Relaxed structures from a DFT study of a neutral Zn atom on Ga's site in clean GaAs(001)-c(4×4)α

They can include metastable forms and reference structures, such as a clean host or a free molecule. Learned potentials proposed many of the starting structures, and made any amorphous part.

A slab (As59Ga50H12Zn), relaxed in r2SCAN+rVV10 with the first 28 atoms held:
122
Lattice="11.2954 0 0 0 11.2954 0 0 0 32.5" pbc="T T F"
H 3.413 0.589 6
H 9.061 0.589 6
H 5.058 2.235 6
H 10.706 2.235 6
H 0.589 3.413 6
H 6.237 3.413 6
H 3.413 6.237 6
H 9.061 6.237 6
H 5.058 7.882 6
H 10.706 7.882 6
H 0.589 9.061 6
H 6.237 9.061 6
As 4.236 1.412 6.994
As 9.883 1.412 6.994
As 1.412 4.236 6.994
As 7.06 4.236 6.994
As 4.236 7.06 6.994
As 9.883 7.06 6.994
As 1.412 9.883 6.994
As 7.06 9.883 6.994
Ga 0 0 8.406
Ga 5.648 0 8.406
Ga 2.824 2.824 8.406
Ga 8.472 2.824 8.406
Ga 0 5.648 8.406
Ga 5.648 5.648 8.406
Ga 2.824 8.472 8.406
Ga 8.472 8.472 8.406
As 1.424 1.374 9.814
As 7.07 1.375 9.82
As 4.199 4.245 9.821
As 9.844 4.246 9.813
As 1.421 7.024 9.819
As 7.07 7.02 9.812
As 4.197 9.896 9.813
As 9.847 9.893 9.82
Ga 5.614 2.788 11.214
Ga 11.261 2.79 11.194
Ga 5.613 8.436 11.191
Ga 11.262 8.438 11.21
Ga 2.753 5.581 11.271
Ga 8.397 5.574 11.264
Ga 2.76 11.232 11.266
Ga 8.405 11.227 11.272
As 4.194 1.368 12.633
As 9.852 1.376 12.619
As 4.198 7.029 12.617
As 9.836 7.013 12.622
As 1.339 4.172 12.659
As 7 4.176 12.673
As 1.356 9.827 12.667
As 6.994 9.811 12.655
Ga 2.79 2.79 14.065
Ga 8.429 2.752 14.069
Ga 5.571 5.604 14.067
Ga 11.227 5.599 14.063
Ga 2.796 8.426 14.065
Ga 8.423 8.409 14.06
Ga 5.613 11.255 14.067
Ga 11.249 11.266 14.066
As 1.36 7.013 15.45
As 1.38 1.367 15.481
As 7.005 1.369 15.456
As 4.196 4.181 15.463
As 9.821 4.193 15.49
As 7.013 7.001 15.48
As 4.19 9.845 15.49
As 9.832 9.835 15.454
Ga 2.775 5.585 16.842
Ga 8.41 11.26 16.847
Zn 5.602 2.768 16.85
Ga 11.255 2.782 16.898
Ga 8.402 5.592 16.936
Ga 5.609 8.42 16.903
Ga 11.251 8.428 16.861
Ga 2.789 11.263 16.931
As 9.827 1.347 18.281
As 4.216 1.396 18.285
As 6.984 4.145 18.278
As 1.387 4.2 18.299
As 4.165 6.988 18.282
As 9.855 7.033 18.296
As 1.339 9.832 18.29
As 7.024 9.861 18.298
Ga 2.796 2.761 19.712
Ga 8.417 2.777 19.687
Ga 5.55 5.516 19.676
Ga 11.266 5.615 19.712
Ga 2.757 8.418 19.691
Ga 8.474 8.484 19.708
Ga 11.224 11.237 19.726
Ga 5.591 11.274 19.706
As 6.989 6.999 20.959
As 1.359 1.37 21.091
As 7.034 1.368 21.148
As 9.909 4.117 21.078
As 4.118 9.893 21.076
As 4.159 4.16 21.214
As 1.37 7.032 21.159
As 9.855 9.862 21.228
Ga 8.387 5.544 22.295
Ga 5.54 8.384 22.31
Ga 2.743 0.038 22.585
Ga 8.561 0.154 22.644
Ga 5.53 2.635 22.603
Ga 0.042 2.748 22.6
Ga 2.639 5.525 22.614
Ga 0.147 8.568 22.643
As 9.765 6.992 23.737
As 6.987 9.77 23.743
As 7.036 4.2 23.934
As 4.196 7.034 23.95
As 4.125 1.354 24.141
As 10.076 1.296 24.189
As 1.358 4.128 24.157
As 1.291 10.083 24.184
Ga 9.245 3.488 24.63
Ga 6.406 6.405 24.633
Ga 3.482 9.249 24.63
As 8.098 8.099 25.245
As 10.795 5.326 25.283
As 5.318 10.8 25.285

A slab (As59Ga50H12Zn), relaxed in r2SCAN+rVV10 with the first 28 atoms held:
122
Lattice="11.2954 0 0 0 11.2954 0 0 0 32.5" pbc="T T F"
H 3.413 0.589 6
H 9.061 0.589 6
H 5.058 2.235 6
H 10.706 2.235 6
H 0.589 3.413 6
H 6.237 3.413 6
H 3.413 6.237 6
H 9.061 6.237 6
H 5.058 7.882 6
H 10.706 7.882 6
H 0.589 9.061 6
H 6.237 9.061 6
As 4.236 1.412 6.994
As 9.883 1.412 6.994
As 1.412 4.236 6.994
As 7.06 4.236 6.994
As 4.236 7.06 6.994
As 9.883 7.06 6.994
As 1.412 9.883 6.994
As 7.06 9.883 6.994
Ga 0 0 8.406
Ga 5.648 0 8.406
Ga 2.824 2.824 8.406
Ga 8.472 2.824 8.406
Ga 0 5.648 8.406
Ga 5.648 5.648 8.406
Ga 2.824 8.472 8.406
Ga 8.472 8.472 8.406
As 1.422 1.375 9.817
As 7.067 1.376 9.817
As 4.2 4.242 9.818
As 9.846 4.246 9.815
As 1.42 7.025 9.817
As 7.069 7.022 9.814
As 4.198 9.893 9.817
As 9.849 9.892 9.818
Ga 5.608 2.783 11.212
Ga 11.26 2.791 11.203
Ga 5.614 8.435 11.201
Ga 11.267 8.443 11.212
Ga 2.755 5.58 11.262
Ga 8.402 5.579 11.262
Ga 2.755 11.227 11.27
Ga 8.404 11.228 11.263
As 4.191 1.365 12.633
As 9.839 1.374 12.62
As 4.196 7.015 12.617
As 9.839 7.017 12.621
As 1.347 4.179 12.659
As 6.999 4.175 12.665
As 1.355 9.826 12.676
As 7.001 9.819 12.656
Ga 2.757 2.757 14.066
Ga 8.433 2.771 14.065
Ga 5.591 5.607 14.063
Ga 11.235 5.607 14.063
Ga 2.816 8.43 14.071
Ga 8.431 8.417 14.059
Ga 5.579 11.222 14.069
Ga 11.254 11.285 14.071
As 1.383 1.351 15.487
As 7.007 1.355 15.452
As 4.182 4.182 15.458
As 9.828 4.196 15.488
As 1.364 7.019 15.451
As 7.017 7.007 15.477
As 4.174 9.849 15.495
As 9.838 9.838 15.454
Ga 5.592 2.759 16.879
Ga 11.268 2.768 16.879
Ga 2.763 5.598 16.862
Ga 8.414 5.604 16.915
Ga 5.596 8.433 16.883
Ga 11.261 8.44 16.883
Ga 8.423 11.247 16.867
Zn 2.778 11.251 16.914
As 9.844 1.341 18.281
As 4.194 1.373 18.286
As 1.382 4.194 18.299
As 6.998 4.164 18.291
As 4.159 7.006 18.281
As 9.851 7.028 18.295
As 1.351 9.846 18.278
As 7.019 9.855 18.298
Ga 8.43 2.748 19.692
Ga 2.815 2.779 19.712
Ga 5.52 5.532 19.684
Ga 11.267 5.616 19.713
Ga 2.728 8.432 19.685
Ga 8.476 8.483 19.709
Ga 11.238 11.206 19.722
Ga 5.61 11.292 19.706
As 6.989 6.995 20.955
As 1.368 1.369 21.072
As 9.903 4.117 21.071
As 4.118 9.902 21.057
As 7.043 1.366 21.165
As 4.158 4.169 21.231
As 1.37 7.027 21.165
As 9.85 9.862 21.234
Ga 8.386 5.543 22.299
Ga 5.537 8.394 22.298
Ga 2.749 0.042 22.576
Ga 5.535 2.641 22.61
Ga 0.05 2.743 22.589
Ga 2.636 5.532 22.627
Ga 0.146 8.567 22.641
Ga 8.569 0.15 22.657
As 9.766 6.992 23.738
As 6.986 9.771 23.741
As 7.039 4.201 23.943
As 4.198 7.045 23.944
As 4.126 1.357 24.139
As 10.091 1.297 24.189
As 1.355 4.124 24.157
As 1.293 10.089 24.175
Ga 9.252 3.487 24.629
Ga 6.404 6.409 24.633
Ga 3.481 9.258 24.63
As 8.097 8.1 25.244
As 10.796 5.326 25.284
As 5.319 10.804 25.284

A slab (As59Ga50H12Zn), relaxed in r2SCAN+rVV10 with the first 28 atoms held:
122
Lattice="11.2954 0 0 0 11.2954 0 0 0 32.5" pbc="T T F"
H 3.413 0.589 6
H 9.061 0.589 6
H 5.058 2.235 6
H 10.706 2.235 6
H 0.589 3.413 6
H 6.237 3.413 6
H 3.413 6.237 6
H 9.061 6.237 6
H 5.058 7.882 6
H 10.706 7.882 6
H 0.589 9.061 6
H 6.237 9.061 6
As 4.236 1.412 6.994
As 9.883 1.412 6.994
As 1.412 4.236 6.994
As 7.06 4.236 6.994
As 4.236 7.06 6.994
As 9.883 7.06 6.994
As 1.412 9.883 6.994
As 7.06 9.883 6.994
Ga 0 0 8.406
Ga 5.648 0 8.406
Ga 2.824 2.824 8.406
Ga 8.472 2.824 8.406
Ga 0 5.648 8.406
Ga 5.648 5.648 8.406
Ga 2.824 8.472 8.406
Ga 8.472 8.472 8.406
As 1.424 1.378 9.811
As 7.067 1.377 9.823
As 4.196 4.244 9.816
As 9.849 4.241 9.821
As 1.417 7.026 9.821
As 7.067 7.028 9.811
As 4.202 9.89 9.816
As 9.848 9.886 9.817
Ga 5.631 2.82 11.214
Ga 11.256 2.771 11.209
Ga 5.623 8.445 11.202
Ga 11.263 8.441 11.213
Ga 2.758 5.585 11.266
Ga 8.388 5.575 11.262
Ga 2.766 11.238 11.259
Ga 8.435 11.248 11.27
As 4.206 1.375 12.624
As 9.839 1.392 12.635
As 4.2 7.03 12.625
As 9.84 7.011 12.624
As 1.343 4.178 12.663
As 7.02 4.168 12.674
As 1.364 9.83 12.665
As 7.005 9.835 12.659
Ga 2.79 2.776 14.05
Ga 5.618 5.608 14.027
Ga 11.243 11.282 14.031
Zn 8.453 2.788 14.055
Ga 11.227 5.6 14.076
Ga 2.8 8.432 14.055
Ga 8.435 8.423 14.05
Ga 5.609 11.267 14.072
As 7.035 1.379 15.437
As 1.372 7.022 15.449
As 9.837 9.855 15.448
As 1.37 1.377 15.474
As 4.202 4.198 15.451
As 9.827 4.192 15.483
As 7.026 7.01 15.473
As 4.196 9.843 15.487
Ga 5.621 2.756 16.837
Ga 11.257 8.445 16.85
Ga 8.41 11.268 16.85
Ga 11.259 2.818 16.885
Ga 2.778 5.604 16.851
Ga 8.451 5.609 16.897
Ga 5.626 8.427 16.894
Ga 2.782 11.267 16.894
As 4.208 1.394 18.298
As 9.846 1.356 18.271
As 1.398 4.213 18.305
As 7.005 4.17 18.276
As 4.174 7.006 18.28
As 9.864 7.052 18.299
As 1.35 9.848 18.286
As 7.041 9.858 18.304
Ga 2.801 2.799 19.722
Ga 8.436 2.764 19.677
Ga 5.54 5.533 19.674
Ga 11.275 5.634 19.706
Ga 2.766 8.435 19.685
Ga 8.495 8.494 19.716
Ga 5.626 11.275 19.706
Ga 11.236 11.251 19.721
As 7.003 7 20.95
As 1.377 1.381 21.087
As 9.912 4.13 21.063
As 4.126 9.914 21.069
As 7.047 1.379 21.151
As 4.175 4.173 21.224
As 1.379 7.049 21.156
As 9.873 9.878 21.232
Ga 8.397 5.551 22.293
Ga 5.554 8.397 22.291
Ga 2.757 0.054 22.588
Ga 8.579 0.168 22.645
Ga 5.546 2.646 22.609
Ga 0.05 2.763 22.585
Ga 2.648 5.544 22.61
Ga 0.165 8.584 22.645
As 9.779 7.002 23.728
As 7.001 9.779 23.729
As 7.05 4.211 23.939
As 4.213 7.049 23.936
As 4.142 1.366 24.144
As 1.364 4.142 24.144
As 10.096 1.312 24.185
As 1.308 10.098 24.188
Ga 9.258 3.497 24.626
Ga 6.419 6.418 24.623
Ga 3.495 9.257 24.623
As 8.109 8.11 25.233
As 10.805 5.339 25.277
As 5.335 10.803 25.276

A slab (As59Ga50H12Zn), relaxed in r2SCAN+rVV10 with the first 28 atoms held:
122
Lattice="11.2954 0 0 0 11.2954 0 0 0 32.5" pbc="T T F"
H 3.413 0.589 6
H 9.061 0.589 6
H 5.058 2.235 6
H 10.706 2.235 6
H 0.589 3.413 6
H 6.237 3.413 6
H 3.413 6.237 6
H 9.061 6.237 6
H 5.058 7.882 6
H 10.706 7.882 6
H 0.589 9.061 6
H 6.237 9.061 6
As 4.236 1.412 6.994
As 9.883 1.412 6.994
As 1.412 4.236 6.994
As 7.06 4.236 6.994
As 4.236 7.06 6.994
As 9.883 7.06 6.994
As 1.412 9.883 6.994
As 7.06 9.883 6.994
Ga 0 0 8.406
Ga 5.648 0 8.406
Ga 2.824 2.824 8.406
Ga 8.472 2.824 8.406
Ga 0 5.648 8.406
Ga 5.648 5.648 8.406
Ga 2.824 8.472 8.406
Ga 8.472 8.472 8.406
As 1.418 1.378 9.82
As 7.072 1.377 9.815
As 4.201 4.241 9.825
As 9.844 4.244 9.811
As 1.42 7.029 9.816
As 7.064 7.025 9.816
As 4.2 9.886 9.812
As 9.85 9.89 9.821
Ga 5.609 2.769 11.215
Ga 11.278 2.821 11.207
Ga 5.614 8.44 11.203
Ga 11.273 8.447 11.212
Ga 2.74 5.575 11.271
Ga 8.406 5.584 11.258
Ga 2.787 11.247 11.263
Ga 8.415 11.239 11.267
As 4.187 1.384 12.633
As 9.859 1.384 12.626
As 4.199 7.018 12.626
As 9.841 7.024 12.622
As 1.365 4.163 12.675
As 6.999 4.182 12.663
As 1.364 9.843 12.664
As 7.005 9.822 12.661
Zn 2.794 2.774 14.049
Ga 11.252 5.599 14.027
Ga 8.436 8.422 14.05
Ga 5.585 11.267 14.028
Ga 8.445 2.786 14.055
Ga 5.593 5.608 14.075
Ga 2.798 8.432 14.056
Ga 11.267 11.283 14.076
As 7.015 1.369 15.445
As 4.182 4.188 15.447
As 1.372 7.01 15.445
As 1.389 1.387 15.47
As 9.847 4.201 15.484
As 7.025 7.021 15.478
As 9.839 9.844 15.452
As 4.195 9.854 15.483
Ga 5.604 2.804 16.839
Ga 2.798 5.6 16.846
Ga 11.267 8.435 16.849
Ga 11.272 2.768 16.883
Ga 8.428 5.61 16.902
Ga 5.613 8.434 16.895
Ga 2.761 11.269 16.889
Ga 8.429 11.263 16.856
As 4.213 1.393 18.282
As 9.838 1.356 18.288
As 1.389 4.212 18.288
As 7.012 4.168 18.294
As 4.169 7.015 18.288
As 9.866 7.04 18.292
As 1.352 9.838 18.293
As 7.037 9.866 18.297
Ga 2.798 2.797 19.704
Ga 8.435 2.764 19.698
Ga 5.535 5.539 19.674
Ga 11.278 5.625 19.705
Ga 2.764 8.434 19.698
Ga 8.493 8.492 19.703
Ga 11.238 11.242 19.722
Ga 5.622 11.281 19.705
As 7.003 7.003 20.948
As 1.379 1.38 21.08
As 9.916 4.13 21.072
As 4.128 9.918 21.072
As 7.041 1.376 21.16
As 4.168 4.17 21.216
As 1.376 7.042 21.159
As 9.869 9.871 21.229
Ga 8.396 5.555 22.293
Ga 5.555 8.399 22.291
Ga 2.756 0.056 22.588
Ga 8.578 0.162 22.645
Ga 5.537 2.648 22.609
Ga 0.056 2.759 22.586
Ga 2.645 5.538 22.61
Ga 0.161 8.58 22.644
As 9.776 7.002 23.732
As 7 9.778 23.733
As 7.046 4.212 23.934
As 4.212 7.048 23.931
As 4.136 1.368 24.149
As 1.366 4.137 24.149
As 10.096 1.307 24.183
As 1.305 10.097 24.185
Ga 9.254 3.493 24.619
Ga 6.416 6.417 24.626
Ga 3.492 9.255 24.619
As 8.107 8.108 25.239
As 10.801 5.332 25.276
As 5.33 10.803 25.276

A slab (As59Ga50H12Zn, net moment 1 μB), relaxed in r2SCAN+rVV10 with the first 28 atoms held:
122
Lattice="11.2954 0 0 0 11.2954 0 0 0 32.5" pbc="T T F"
H 3.413 0.589 6
H 9.061 0.589 6
H 5.058 2.235 6
H 10.706 2.235 6
H 0.589 3.413 6
H 6.237 3.413 6
H 3.413 6.237 6
H 9.061 6.237 6
H 5.058 7.882 6
H 10.706 7.882 6
H 0.589 9.061 6
H 6.237 9.061 6
As 4.236 1.412 6.994
As 9.883 1.412 6.994
As 1.412 4.236 6.994
As 7.06 4.236 6.994
As 4.236 7.06 6.994
As 9.883 7.06 6.994
As 1.412 9.883 6.994
As 7.06 9.883 6.994
Ga 0 0 8.406
Ga 5.648 0 8.406
Ga 2.824 2.824 8.406
Ga 8.472 2.824 8.406
Ga 0 5.648 8.406
Ga 5.648 5.648 8.406
Ga 2.824 8.472 8.406
Ga 8.472 8.472 8.406
As 1.423 1.373 9.815
As 7.071 1.373 9.819
As 4.197 4.246 9.82
As 9.845 4.246 9.815
As 1.423 7.021 9.819
As 7.07 7.02 9.815
As 4.197 9.895 9.816
As 9.845 9.894 9.82
Ga 5.611 2.785 11.201
Ga 11.258 2.785 11.194
Ga 5.609 8.433 11.193
Ga 11.259 8.434 11.201
Ga 2.749 5.574 11.267
Ga 8.396 5.573 11.259
Ga 2.748 11.221 11.261
Ga 8.398 11.222 11.267
As 4.189 1.363 12.619
As 9.843 1.37 12.621
As 4.193 7.017 12.62
As 9.835 7.011 12.617
As 1.341 4.167 12.664
As 6.996 4.172 12.665
As 1.349 9.819 12.667
As 6.99 9.812 12.661
Ga 2.778 2.761 14.051
Ga 8.434 2.768 14.056
Ga 5.589 5.607 14.055
Ga 11.224 5.597 14.053
Ga 2.785 8.414 14.056
Ga 8.424 8.406 14.051
Ga 5.58 11.24 14.052
Ga 11.238 11.255 14.057
As 7.01 1.35 15.444
As 1.357 7.002 15.448
As 1.369 1.357 15.473
As 4.179 4.187 15.457
As 9.826 4.188 15.486
As 7.012 7.004 15.475
As 4.183 9.829 15.484
As 9.824 9.83 15.454
Ga 5.602 2.765 16.848
Ga 11.258 2.775 16.89
Ga 2.752 5.589 16.862
Ga 8.409 5.598 16.906
Ga 5.604 8.414 16.898
Ga 11.244 8.417 16.857
Ga 2.769 11.241 16.899
Ga 8.409 11.238 16.862
As 9.83 1.337 18.266
As 4.203 1.372 18.286
As 1.374 4.193 18.306
As 6.991 4.156 18.287
As 4.16 6.991 18.281
As 9.848 7.019 18.295
As 1.34 9.823 18.287
As 7.019 9.841 18.304
Ga 2.803 2.779 19.713
Ga 8.441 2.76 19.68
Ga 5.52 5.524 19.684
Ga 11.253 5.608 19.721
Ga 2.743 8.404 19.693
Ga 8.465 8.458 19.715
Ga 11.204 11.212 19.707
Ga 5.609 11.264 19.714
As 1.335 1.372 21.043
As 6.986 6.974 20.967
As 7.06 1.35 21.132
As 9.88 4.13 21.083
As 4.14 9.871 21.078
As 4.153 4.162 21.226
As 1.364 7.019 21.156
As 9.848 9.838 21.218
Ga 5.531 8.331 22.348
Ga 8.353 5.531 22.35
Ga 2.6 11.231 22.509
Ga 8.567 0.133 22.648
Ga 0.026 2.742 22.572
Ga 5.688 2.769 22.573
Ga 2.662 5.568 22.643
Ga 0.112 8.519 22.643
As 7.043 9.718 23.736
As 4.282 1.171 23.839
As 9.758 6.976 23.755
As 7.028 4.239 24.023
As 4.246 6.966 23.985
As 1.352 4.113 24.11
As 10.103 1.266 24.168
As 1.247 10.053 24.184
Ga 3.41 9.12 24.54
Ga 9.213 3.432 24.587
Zn 6.467 6.462 24.778
As 5.26 10.713 25.175
As 10.786 5.266 25.262
As 8.167 8.127 25.297

A slab (As59Ga50H12Zn), relaxed in r2SCAN+rVV10 with the first 28 atoms held:
122
Lattice="11.2954 0 0 0 11.2954 0 0 0 32.5" pbc="T T F"
H 3.413 0.589 6
H 9.061 0.589 6
H 5.058 2.235 6
H 10.706 2.235 6
H 0.589 3.413 6
H 6.237 3.413 6
H 3.413 6.237 6
H 9.061 6.237 6
H 5.058 7.882 6
H 10.706 7.882 6
H 0.589 9.061 6
H 6.237 9.061 6
As 4.236 1.412 6.994
As 9.883 1.412 6.994
As 1.412 4.236 6.994
As 7.06 4.236 6.994
As 4.236 7.06 6.994
As 9.883 7.06 6.994
As 1.412 9.883 6.994
As 7.06 9.883 6.994
Ga 0 0 8.406
Ga 5.648 0 8.406
Ga 2.824 2.824 8.406
Ga 8.472 2.824 8.406
Ga 0 5.648 8.406
Ga 5.648 5.648 8.406
Ga 2.824 8.472 8.406
Ga 8.472 8.472 8.406
As 1.423 1.373 9.814
As 7.071 1.374 9.819
As 4.198 4.247 9.819
As 9.845 4.246 9.815
As 1.423 7.022 9.819
As 7.07 7.02 9.813
As 4.197 9.894 9.815
As 9.845 9.895 9.819
Ga 5.612 2.787 11.205
Ga 11.259 2.786 11.198
Ga 5.609 8.432 11.196
Ga 11.258 8.435 11.205
Ga 2.752 5.576 11.27
Ga 8.396 5.573 11.261
Ga 2.751 11.224 11.263
Ga 8.399 11.223 11.27
As 4.189 1.367 12.62
As 9.844 1.371 12.623
As 4.195 7.019 12.624
As 9.832 7.013 12.616
As 1.345 4.168 12.663
As 6.997 4.173 12.667
As 1.349 9.823 12.666
As 6.991 9.811 12.659
Ga 2.782 2.766 14.063
Ga 8.435 2.769 14.065
Ga 5.59 5.607 14.068
Ga 11.226 5.599 14.053
Ga 2.786 8.419 14.065
Ga 8.419 8.402 14.06
Ga 5.583 11.242 14.053
Ga 11.241 11.257 14.066
As 7.012 1.346 15.444
As 1.353 7.005 15.443
As 1.369 1.362 15.48
As 4.182 4.188 15.465
As 9.832 4.191 15.483
As 7.011 7.004 15.486
As 4.184 9.839 15.483
As 9.824 9.831 15.453
Ga 5.623 2.773 16.868
Ga 11.255 2.782 16.908
Ga 2.769 5.617 16.877
Ga 8.401 5.576 16.925
Ga 5.581 8.406 16.917
Ga 11.243 8.418 16.865
Ga 2.776 11.249 16.916
Ga 8.413 11.237 16.874
As 9.832 1.337 18.282
As 4.201 1.387 18.297
As 1.386 4.199 18.304
As 6.977 4.172 18.3
As 4.175 6.979 18.293
As 9.84 7.024 18.295
As 1.334 9.829 18.288
As 7.022 9.837 18.302
Ga 8.407 2.758 19.681
Zn 5.501 5.503 19.708
Ga 11.257 5.615 19.714
Ga 2.762 8.405 19.682
Ga 8.46 8.457 19.739
Ga 11.22 11.223 19.737
Ga 5.612 11.259 19.715
Ga 2.795 2.792 19.751
As 6.972 6.971 20.934
As 1.358 1.357 21.08
As 9.885 4.119 21.066
As 4.118 9.886 21.066
As 7.023 1.371 21.156
As 4.159 4.159 21.235
As 1.373 7.021 21.156
As 9.851 9.851 21.226
Ga 8.368 5.557 22.296
Ga 5.559 8.369 22.295
Ga 2.744 0.031 22.59
Ga 8.549 0.136 22.643
Ga 5.496 2.627 22.614
Ga 0.033 2.744 22.588
Ga 2.627 5.494 22.615
Ga 0.138 8.549 22.642
As 9.764 6.978 23.748
As 6.979 9.764 23.749
As 7.026 4.188 23.93
As 4.19 7.027 23.927
As 4.124 1.333 24.159
As 10.067 1.292 24.168
As 1.333 4.123 24.16
As 1.292 10.066 24.17
Ga 9.236 3.488 24.634
Ga 6.4 6.399 24.621
Ga 3.488 9.235 24.634
As 8.091 8.089 25.244
As 10.784 5.315 25.302
As 5.315 10.784 25.302

A slab (As59Ga50H12Zn), relaxed in r2SCAN+rVV10 with the first 28 atoms held:
122
Lattice="11.2954 0 0 0 11.2954 0 0 0 32.5" pbc="T T F"
H 3.413 0.589 6
H 9.061 0.589 6
H 5.058 2.235 6
H 10.706 2.235 6
H 0.589 3.413 6
H 6.237 3.413 6
H 3.413 6.237 6
H 9.061 6.237 6
H 5.058 7.882 6
H 10.706 7.882 6
H 0.589 9.061 6
H 6.237 9.061 6
As 4.236 1.412 6.994
As 9.883 1.412 6.994
As 1.412 4.236 6.994
As 7.06 4.236 6.994
As 4.236 7.06 6.994
As 9.883 7.06 6.994
As 1.412 9.883 6.994
As 7.06 9.883 6.994
Ga 0 0 8.406
Ga 5.648 0 8.406
Ga 2.824 2.824 8.406
Ga 8.472 2.824 8.406
Ga 0 5.648 8.406
Ga 5.648 5.648 8.406
Ga 2.824 8.472 8.406
Ga 8.472 8.472 8.406
As 1.422 1.374 9.815
As 7.069 1.377 9.817
As 4.201 4.244 9.818
As 9.846 4.245 9.817
As 1.419 7.024 9.817
As 7.069 7.022 9.816
As 4.197 9.894 9.815
As 9.848 9.891 9.818
Ga 5.619 2.793 11.211
Ga 11.262 2.788 11.203
Ga 5.612 8.437 11.201
Ga 11.256 8.432 11.212
Ga 2.754 5.58 11.262
Ga 8.402 5.578 11.267
Ga 2.755 11.227 11.265
Ga 8.404 11.228 11.263
As 4.194 1.368 12.624
As 9.845 1.368 12.619
As 4.19 7.021 12.617
As 9.836 7.014 12.63
As 1.352 4.174 12.659
As 7.001 4.177 12.673
As 1.352 9.824 12.667
As 6.996 9.824 12.655
Ga 2.785 2.77 14.061
Ga 8.461 2.785 14.07
Ga 5.604 5.635 14.068
Ga 11.221 5.579 14.069
Ga 2.787 8.417 14.065
Ga 8.403 8.403 14.066
Ga 5.592 11.25 14.063
Ga 11.24 11.257 14.066
As 1.372 1.363 15.478
As 7.018 1.365 15.45
As 4.193 4.193 15.457
As 9.815 4.207 15.495
As 1.353 7.009 15.451
As 7.027 6.995 15.484
As 4.186 9.838 15.487
As 9.828 9.828 15.455
Ga 5.613 2.779 16.878
Ga 11.241 2.795 16.878
Ga 2.763 5.598 16.862
Zn 8.414 5.605 16.922
Ga 5.623 8.405 16.884
Ga 11.241 8.418 16.885
Ga 8.422 11.247 16.867
Ga 2.776 11.25 16.91
As 4.201 1.379 18.295
As 9.832 1.354 18.28
As 1.369 4.206 18.298
As 7.003 4.174 18.28
As 4.171 6.995 18.283
As 9.841 7.022 18.285
As 1.344 9.837 18.29
As 7.03 9.843 18.298
Ga 2.784 2.792 19.716
Ga 8.4 2.763 19.686
Ga 5.532 5.501 19.68
Ga 11.254 5.648 19.706
Ga 2.759 8.421 19.693
Ga 8.506 8.471 19.704
Ga 11.224 11.237 19.727
Ga 5.622 11.262 19.712
As 6.992 6.992 20.941
As 1.364 1.372 21.083
As 9.898 4.125 21.058
As 4.122 9.901 21.072
As 7.038 1.361 21.164
As 4.151 4.162 21.23
As 1.375 7.035 21.165
As 9.857 9.867 21.233
Ga 8.383 5.546 22.292
Ga 5.55 8.381 22.297
Ga 2.744 0.045 22.589
Ga 5.529 2.634 22.609
Ga 0.035 2.759 22.585
Ga 2.634 5.533 22.624
Ga 0.15 8.573 22.642
Ga 8.569 0.15 22.655
As 9.766 6.994 23.733
As 6.993 9.765 23.74
As 7.036 4.201 23.936
As 4.204 7.038 23.943
As 4.131 1.353 24.147
As 10.085 1.304 24.184
As 1.347 4.132 24.152
As 1.297 10.085 24.184
Ga 9.245 3.491 24.63
Ga 6.41 6.405 24.637
Ga 3.486 9.248 24.626
As 8.101 8.097 25.246
As 10.79 5.33 25.284
As 5.324 10.794 25.282
